Relaxed structures: R-3c TeO3(11-20) on F-43m InP(110)

2 cells of TeO3(11-20) on 3 of InP(110), with [2-201] along [1-1-2]; the film is strained by +4.4% and −4.2% in the plane and +0.5% along its normal. The learned potential PET-MAD placed the film on the substrate, for up to three pairs of terminations. DFT then relaxed up to 6 Å on each side of the interface, with the rest of the substrate held and the rest of the film rigid, and the same atoms of each slab alone.

The interface (33 In, 96 O, 33 P and 32 Te atoms), relaxed in r2SCAN+rVV10:
194
Lattice="4.162 5.886 0 -8.3241 5.886 0 0 0 57.6" pbc="T T F"
P -2.083 4.235 7.3
P 2.079 4.235 7.3
P -2.083 10.121 7.3
In -4.165 5.468 7.961
In -0.003 5.468 7.961
In -4.165 11.354 7.961
In -2.078 2.93 9.52
In -6.24 8.816 9.52
In -2.078 8.816 9.52
P 0.002 1.466 9.62
P -4.16 7.352 9.62
P 0.002 7.352 9.62
P -2.08 4.383 11.654
P 2.082 4.383 11.654
In -4.16 5.865 11.714
In 0.002 5.865 11.714
P -2.08 10.269 11.654
In -4.16 11.752 11.714
P 0 1.472 13.76
In -2.081 2.943 13.76
In 2.081 2.943 13.76
P -4.162 7.357 13.76
P 0 7.357 13.76
In -2.081 8.829 13.76
In 0 0 15.841
P -6.243 4.414 15.841
P -2.081 4.415 15.841
P 2.081 4.415 15.841
In -4.162 5.886 15.841
In 0 5.886 15.841
P 0 1.472 17.922
In -2.081 2.943 17.922
In 2.081 2.943 17.922
P -4.162 7.357 17.922
P 0 7.357 17.922
In -2.081 8.829 17.922
In 0 0 20.003
P -6.243 4.414 20.003
P -2.081 4.415 20.003
P 2.081 4.415 20.003
In -4.162 5.886 20.003
In 0 5.886 20.003
P 0 1.472 22.084
In -2.081 2.943 22.084
In 2.081 2.943 22.084
P -4.162 7.357 22.084
P 0 7.357 22.084
In -2.081 8.829 22.084
P 2.027 4.459 24.078
In -4.167 11.708 24.105
P -2.106 4.393 24.203
In -4.154 5.901 24.188
In -0.063 5.932 24.216
P -2.068 10.279 24.206
In 1.915 2.926 26.049
P -0.152 1.471 26.1
P -4.235 7.418 26.275
In -2.067 8.793 26.299
In -2.185 3.024 26.388
P -0.022 7.288 26.375
In -7.969 6.06 28.142
In -3.839 5.849 28.221
P 1.731 3.997 28.339
P -6.094 4.426 28.396
P -2.055 4.174 28.631
In -0.186 5.912 28.604
O -5.129 10.314 28.582
O 1.39 2.769 29.203
O -2.507 9.624 29.756
O -0.611 7.591 29.937
O -0.244 0.651 30.046
O -3.254 6.841 30.233
Te -2.053 8.104 31.024
Te -0.083 2.263 31.194
Te 2.267 5.443 31.236
Te -4.267 5.018 31.288
O -2.6 4.53 32.028
O 0.506 5.702 32.035
O -6.763 7.56 31.997
O -3.672 8.689 31.984
O -1.095 9.452 32.026
O -1.218 1.016 32.206
O -1.665 7.042 32.596
O 2.615 4.247 32.683
O -4.689 6.119 32.758
O -0.488 3.233 32.937
O -7.322 5.205 32.961
O 0.917 8.145 33.05
Te -0.095 6.62 33.634
Te -4.155 9.567 33.626
Te -2.106 3.673 33.728
Te -6.296 6.67 33.664
O -5.253 8.133 34.29
O -1.179 5.228 34.379
O 0.438 1.29 34.576
O -3.725 4.257 34.569
O 1.503 6.075 34.57
O -2.595 9.03 34.553
O -5.799 5.705 35.236
O -0.569 7.588 35.223
O -4.707 10.511 35.216
O -1.676 2.743 35.33
O 0.983 3.691 35.505
O -3.203 6.661 35.511
Te -0.049 2.224 36.17
Te -4.211 5.167 36.17
Te 2.031 5.167 36.17
Te -2.131 8.11 36.17
O 3.072 6.638 36.828
O -1.09 9.581 36.828
O -2.577 4.61 37.025
O 0.396 5.726 37.024
O -6.739 7.553 37.025
O -3.766 8.669 37.024
O -0.496 3.145 37.764
O 2.479 4.25 37.766
O -4.658 6.088 37.764
O -1.682 7.193 37.766
O 0.992 8.109 37.966
O -3.17 11.053 37.966
Te -2.131 3.696 38.624
Te -6.293 6.639 38.624
Te -0.049 6.638 38.625
Te -4.211 9.581 38.625
O -1.09 5.167 39.282
O -5.252 8.11 39.282
O 0.396 1.312 39.478
O -3.766 4.255 39.478
O 1.585 6.081 39.479
O -2.577 9.024 39.479
O -1.682 2.778 40.22
O -5.845 5.721 40.22
O -0.496 7.559 40.219
O -4.658 10.502 40.219
O 0.992 3.695 40.421
O -3.17 6.638 40.421
Te -0.049 2.224 41.079
Te -4.211 5.167 41.079
Te 2.031 5.167 41.078
Te -2.131 8.11 41.078
O 3.072 6.638 41.736
O -1.09 9.581 41.736
O -2.577 4.61 41.934
O 0.396 5.726 41.933
O -6.739 7.553 41.934
O -3.766 8.669 41.933
O -0.496 3.145 42.673
O 2.479 4.25 42.674
O -4.658 6.088 42.673
O -1.682 7.193 42.674
O 0.992 8.109 42.875
O -3.17 11.053 42.875
Te -2.131 3.696 43.533
Te -6.293 6.639 43.533
Te -0.049 6.638 43.534
Te -4.211 9.581 43.534
O -1.09 5.167 44.23
O -5.252 8.11 44.23
O 0.42 1.282 44.445
O -3.742 4.225 44.445
O 1.561 6.124 44.462
O -2.601 9.067 44.462
O -1.657 2.776 45.166
O -5.819 5.719 45.166
O -0.523 7.553 45.166
O -4.685 10.496 45.166
O 0.99 3.71 45.376
O -3.172 6.653 45.376
Te -0.045 2.226 46.044
Te -4.207 5.169 46.044
Te 2.036 5.174 46.052
Te -2.126 8.117 46.052
O 3.102 6.623 46.736
O -1.06 9.566 46.736
O -2.579 4.689 46.94
O -6.741 7.632 46.94
O 0.41 5.667 46.983
O -3.752 8.61 46.983
O -3.106 2.209 47.672
O -0.473 3.063 47.736
O -7.268 5.152 47.672
O -4.635 6.006 47.736
O 2.487 4.324 47.756
O -1.675 7.267 47.756
Te -2.153 3.642 48.49
Te -6.315 6.585 48.49
Te -0.038 6.664 48.554
Te -4.2 9.607 48.554
O -1.185 5.091 49.227
O -5.347 8.034 49.227
O -3.485 3.683 49.94
O -7.647 6.625 49.94
O -2.275 2.756 50.231
O -6.437 5.699 50.231

The strained slab of R-3c TeO3(11-20) alone (96 O and 32 Te atoms), relaxed in r2SCAN+rVV10:
128
Lattice="4.162 5.886 0 -8.3241 5.886 0 0 0 34.56" pbc="T T F"
O -2.255 9.098 7.001
O 2.684 5.709 7.053
O -0.494 7.945 7.115
O -3.638 2.773 7.204
O -3.01 6.625 7.907
O 1.025 3.712 7.974
Te -0.138 2.131 8.587
Te -4.217 5.08 8.555
Te 2.021 5.186 8.634
Te -2.172 8.169 8.604
O -2.612 4.517 9.419
O 0.364 5.822 9.372
O -6.82 7.411 9.379
O -3.807 8.7 9.418
O -1.095 9.508 9.438
O 3.006 6.582 9.543
O -0.549 3.154 10.147
O -4.715 6.089 10.106
O 2.468 4.129 10.168
O -1.7 7.124 10.176
O 0.964 8.095 10.43
O -3.195 10.996 10.416
Te -6.311 6.588 11.048
Te -2.141 3.664 11.073
Te -0.096 6.628 11.061
Te -4.255 9.541 11.079
O -1.103 5.132 11.726
O -5.275 8.052 11.727
O 0.43 1.266 11.968
O -3.735 4.223 11.97
O 1.492 6.046 11.967
O -2.662 8.995 11.976
O -5.823 5.651 12.641
O -1.663 2.719 12.66
O -0.569 7.55 12.667
O -4.734 10.485 12.664
O 0.968 3.655 12.912
O -3.197 6.602 12.913
Te -0.078 2.188 13.571
Te -4.24 5.131 13.571
Te 2.002 5.131 13.57
Te -2.16 8.074 13.57
O 3.043 6.602 14.228
O -1.119 9.545 14.228
O -2.606 4.574 14.426
O 0.367 5.69 14.425
O -6.768 7.517 14.426
O -3.795 8.633 14.425
O -0.525 3.109 15.165
O 2.45 4.214 15.166
O -4.687 6.052 15.165
O -1.712 7.157 15.166
O 0.962 8.073 15.367
O -3.2 11.016 15.367
Te -2.16 3.659 16.025
Te -6.322 6.603 16.025
Te -0.078 6.602 16.026
Te -4.24 9.545 16.026
O -1.119 5.131 16.683
O -5.281 8.074 16.683
O 0.367 1.276 16.879
O -3.795 4.219 16.879
O 1.556 6.045 16.88
O -2.606 8.988 16.88
O -1.712 2.742 17.621
O -5.874 5.685 17.621
O -0.525 7.523 17.619
O -4.687 10.466 17.619
O 0.962 3.659 17.822
O -3.2 6.602 17.822
Te -0.078 2.188 18.48
Te -4.24 5.131 18.48
Te 2.002 5.131 18.479
Te -2.16 8.074 18.479
O 3.043 6.602 19.137
O -1.119 9.545 19.137
O -2.606 4.574 19.335
O 0.367 5.69 19.334
O -6.768 7.517 19.335
O -3.795 8.633 19.334
O -0.525 3.109 20.074
O 2.45 4.214 20.075
O -4.687 6.052 20.074
O -1.712 7.157 20.075
O 0.962 8.073 20.276
O -3.2 11.016 20.276
Te -2.16 3.659 20.934
Te -6.322 6.603 20.934
Te -0.078 6.602 20.935
Te -4.24 9.545 20.935
O -1.12 5.13 21.631
O -5.282 8.073 21.631
O 0.391 1.246 21.846
O -3.771 4.189 21.846
O 1.532 6.088 21.863
O -2.63 9.031 21.863
O -1.686 2.74 22.566
O -5.848 5.683 22.566
O -0.552 7.517 22.567
O -4.714 10.46 22.567
O 0.96 3.674 22.777
O -3.202 6.617 22.777
Te -0.075 2.19 23.445
Te -4.237 5.133 23.445
Te 2.006 5.138 23.453
Te -2.156 8.081 23.453
O 3.073 6.587 24.137
O -1.089 9.53 24.137
O -2.608 4.653 24.341
O -6.77 7.596 24.341
O 0.381 5.631 24.384
O -3.781 8.574 24.384
O -0.503 3.027 25.137
O -4.665 5.97 25.137
O 1.027 8.059 25.072
O -3.135 11.002 25.072
O 2.458 4.288 25.156
O -1.704 7.231 25.156
Te -2.182 3.606 25.891
Te -6.344 6.548 25.891
Te -0.067 6.628 25.955
Te -4.229 9.571 25.955
O -1.214 5.055 26.628
O -5.376 7.998 26.628
O -3.514 3.646 27.341
O -7.676 6.589 27.341
O -2.304 2.72 27.632
O -6.466 5.663 27.632

The strained slab of R-3c TeO3(11-20) alone (96 O and 32 Te atoms), relaxed in r2SCAN+rVV10:
128
Lattice="4.162 5.886 0 -8.3241 5.886 0 0 0 33.6" pbc="T T F"
O 1.724 4.506 6.714
O -2.486 7.494 6.686
O 1.646 7.555 6.678
O -2.552 10.535 6.7
O -0.423 3.116 7.517
O -4.588 6.057 7.517
Te -1.535 1.658 8.156
Te -5.705 4.604 8.159
Te 0.699 4.565 8.161
Te -3.474 7.512 8.158
O 0.118 1.006 8.934
O -4.048 3.949 8.932
O -0.959 5.22 8.934
O -5.127 8.164 8.937
O 1.653 6.061 8.983
O -2.507 9 8.983
O -1.955 2.639 9.723
O 1.105 3.592 9.736
O -6.115 5.579 9.732
O -3.054 6.531 9.725
O -0.425 7.529 9.98
O -4.588 10.472 9.982
Te -3.562 3.123 10.619
Te -1.447 6.048 10.62
Te -7.724 6.066 10.622
Te -5.61 8.991 10.624
O -2.504 4.585 11.277
O -6.666 7.528 11.282
O -0.983 0.734 11.522
O -5.144 3.676 11.523
O 0.135 5.497 11.524
O -4.026 8.438 11.523
O -3.053 2.181 12.21
O 2.208 4.047 12.214
O -7.217 5.124 12.212
O -1.956 6.989 12.21
O -0.423 3.115 12.467
O -4.585 6.058 12.467
Te -1.463 1.643 13.13
Te -5.625 4.586 13.13
Te 0.617 4.586 13.131
Te -3.545 7.529 13.131
O 1.658 6.058 13.788
O -2.504 9.001 13.788
O 0.172 1.084 13.984
O -3.99 4.027 13.984
O -1.017 5.144 13.985
O -5.179 8.086 13.985
O -1.911 2.561 14.726
O 1.064 3.666 14.724
O -6.073 5.503 14.726
O -3.098 6.609 14.724
O -0.424 7.53 14.927
O -4.585 10.473 14.927
Te -3.545 3.115 15.585
Te -7.707 6.058 15.585
Te -1.463 6.058 15.584
Te -5.625 9.001 15.584
O -2.504 4.586 16.242
O -6.666 7.529 16.242
O -1.017 0.729 16.439
O -5.179 3.672 16.439
O 0.172 5.498 16.438
O -3.99 8.441 16.438
O -3.098 2.194 17.179
O 2.251 4.032 17.18
O -7.26 5.137 17.179
O -1.911 6.975 17.18
O -0.423 3.115 17.381
O -4.585 6.058 17.381
Te -1.463 1.643 18.039
Te -5.625 4.586 18.039
Te 0.617 4.586 18.039
Te -3.545 7.529 18.039
O 1.658 6.058 18.696
O -2.504 9.001 18.696
O 0.172 1.084 18.893
O -3.99 4.027 18.893
O -1.017 5.144 18.894
O -5.179 8.086 18.894
O -1.911 2.561 19.634
O 1.064 3.666 19.633
O -6.073 5.503 19.634
O -3.098 6.609 19.633
O -0.424 7.53 19.835
O -4.585 10.473 19.835
Te -3.545 3.115 20.494
Te -7.707 6.058 20.494
Te -1.463 6.058 20.493
Te -5.625 9.001 20.493
O -2.505 4.587 21.19
O -6.667 7.53 21.19
O 0.151 5.523 21.413
O 3.164 6.588 21.415
O -4.011 8.466 21.413
O -0.998 9.531 21.415
O -3.091 2.203 22.128
O 2.243 4.029 22.126
O -7.253 5.146 22.128
O -1.919 6.972 22.126
O -0.425 3.112 22.333
O -4.587 6.055 22.333
Te -1.487 1.65 23.011
Te -5.65 4.593 23.011
Te 0.638 4.573 23.01
Te -3.524 7.516 23.01
O 1.648 6.061 23.694
O -2.514 9.004 23.694
O 0.14 1.178 23.906
O -4.022 4.121 23.906
O -0.991 5.047 23.898
O -5.153 7.99 23.898
O -0.437 7.538 24.632
O -4.599 10.481 24.632
O -1.947 2.489 24.72
O 1.103 3.731 24.711
O -6.109 5.432 24.72
O -3.059 6.674 24.711
Te -3.618 3.127 25.48
Te -1.382 6.04 25.475
Te -7.78 6.07 25.48
Te -5.544 8.984 25.475
O -2.516 4.595 26.153
O -6.678 7.538 26.153
O -0.374 6.026 26.95
O 3.761 6.018 26.996
O -4.536 8.969 26.95
O -0.401 8.961 26.996
